Relaxed structures: I-42m Cu2CdSnTe4(001) on F-43m ZnTe(100)

1 cell of Cu2CdSnTe4(001) on 2 of ZnTe(100), with [100] along [001]; the film is strained by −2.1% and −2.1% in the plane and +2.8% along its normal. The learned potential PET-MAD placed the film on the substrate, for up to three pairs of terminations. DFT then relaxed up to 6 Å on each side of the interface, with the rest of the substrate held and the rest of the film rigid, and the same atoms of each slab alone.

The interface (4 Cd, 8 Cu, 4 Sn, 28 Te and 12 Zn atoms), relaxed in r2SCAN+rVV10:
56
Lattice="4.303 4.303 0 -4.303 4.303 0 0 0 56" pbc="T T F"
Zn -0.003 0.005 7.58
Te 0.002 2.439 7.628
Te 0.004 6.177 7.624
Zn -2.15 2.154 9.219
Zn -2.147 6.455 9.217
Te -2.165 4.304 10.755
Te 2.165 4.303 10.754
Zn 0 0 12.279
Zn 0 4.303 12.279
Te 0 2.151 13.801
Te 0 6.455 13.801
Zn -2.151 2.151 15.322
Zn 2.151 2.151 15.322
Te -2.151 4.303 16.843
Te 2.151 4.303 16.843
Zn 0 0 18.365
Zn 0 4.303 18.365
Te -0.011 2.151 19.882
Te 0.008 6.454 19.882
Zn -2.153 6.452 21.376
Zn 2.15 6.451 21.421
Te -2.206 4.323 22.922
Te 2.202 4.276 22.923
Zn -0.003 4.3 24.278
Cu -0.001 8.601 24.358
Te 0.012 2.1 25.819
Te -0.018 6.497 25.822
Cd -2.155 6.446 27.629
Sn 2.149 6.444 27.576
Te -2.16 4.267 29.382
Te 2.146 4.321 29.384
Cu -0.009 4.294 30.755
Cu -0.008 8.597 30.752
Te 0.012 2.139 32.134
Te -0.012 6.449 32.134
Sn -2.151 6.441 33.928
Cd 2.151 6.443 33.927
Te -2.159 4.302 35.722
Te 2.143 4.278 35.719
Cu -0.008 4.294 37.1
Cu 4.294 4.294 37.104
Te -0.012 2.146 38.483
Te 0.012 6.442 38.482
Cd -2.152 6.443 40.276
Sn 2.152 6.441 40.276
Te -2.16 4.278 42.068
Te 2.144 4.302 42.07
Cu -0.008 8.597 43.449
Cu -0.009 4.294 43.452
Te -0.011 2.151 44.824
Te 0.004 6.438 44.823
Sn -2.157 6.434 46.588
Cd 2.147 6.438 46.681
Te 2.409 4.212 48.407
Cu -0.003 4.286 48.391
Te -2.415 4.357 48.412

The strained slab of I-42m Cu2CdSnTe4(001) alone (4 Cd, 8 Cu, 4 Sn and 16 Te atoms), relaxed in r2SCAN+rVV10:
32
Lattice="4.303 4.303 0 -4.303 4.303 0 0 0 35.84" pbc="T T F"
Te -0.07 2.397 6.611
Te 0.062 6.193 6.611
Cu -0.003 8.598 6.62
Cd -2.155 6.439 8.353
Sn 2.148 6.439 8.445
Te -2.169 4.298 10.202
Te 2.152 4.277 10.203
Cu -0.01 4.287 11.574
Cu -0.009 8.59 11.57
Te 0.011 2.133 12.953
Te -0.014 6.442 12.953
Sn -2.153 6.435 14.746
Cd 2.15 6.436 14.746
Te -2.16 4.295 16.541
Te 2.142 4.272 16.538
Cu -0.009 4.287 17.919
Cu -0.01 8.591 17.922
Te -0.014 2.139 19.301
Te 0.011 6.436 19.301
Cd -2.153 6.436 21.094
Sn 2.15 6.435 21.095
Te -2.161 4.272 22.887
Te 2.143 4.295 22.889
Cu -0.01 4.287 24.271
Cu -0.009 8.59 24.267
Te -0.012 2.144 25.642
Te 0.003 6.431 25.642
Sn -2.158 6.427 27.407
Cd 2.146 6.431 27.5
Te 2.408 4.205 29.225
Cu -0.004 4.279 29.21
Te -2.416 4.35 29.23

The interface (4 Cd, 8 Cu, 4 Sn, 28 Te and 12 Zn atoms), relaxed in r2SCAN+rVV10:
56
Lattice="4.303 4.303 0 -4.303 4.303 0 0 0 57.6" pbc="T T F"
Te 0.006 6.438 6.828
Zn -1.569 6.461 8.754
Zn 1.576 6.464 8.759
Te 2.153 4.307 10.148
Te -2.152 4.312 10.15
Zn 0 0.021 11.689
Zn 0.001 4.281 11.686
Te 0 2.151 13.2
Te 0 6.455 13.2
Zn -2.151 2.151 14.721
Zn 2.151 2.151 14.721
Te -2.151 4.303 16.243
Te 2.151 4.303 16.243
Zn 0 0 17.764
Zn 0 4.303 17.764
Te 0 2.151 19.285
Te 0 6.455 19.285
Zn 2.13 6.445 20.809
Zn -2.137 6.457 20.79
Te -2.111 4.314 22.328
Te 2.196 4.286 22.343
Zn 0.079 0.556 23.746
Zn 0.061 3.74 23.727
Te -0.36 2.157 25.623
Cu 1.435 2.321 27.486
Te -2.392 4.309 28.177
Te 1.771 4.679 28.174
Cd 3.985 4.504 29.889
Sn -0.312 4.507 29.999
Te -0.299 2.34 31.742
Te -0.312 6.671 31.739
Cu 1.846 2.351 33.106
Cu 1.844 6.654 33.11
Te -2.462 4.506 34.489
Te 1.865 4.499 34.489
Cd -0.298 4.5 36.282
Sn 4.005 4.498 36.282
Te -0.307 2.335 38.074
Te -0.305 6.662 38.076
Cu 1.844 2.351 39.458
Cu 1.846 6.654 39.455
Te -2.438 4.499 40.837
Te 1.841 4.506 40.837
Sn -0.298 4.498 42.631
Cd 4.005 4.5 42.63
Te -0.305 2.358 44.425
Te -0.307 6.638 44.422
Cu 1.846 2.351 45.803
Cu 1.844 6.654 45.807
Te -2.446 4.495 47.178
Te 1.842 4.51 47.178
Sn 3.999 4.491 48.943
Cd -0.302 4.495 49.035
Cu 1.851 6.646 50.746
Te -0.04 2.269 50.761
Te -0.561 6.717 50.766
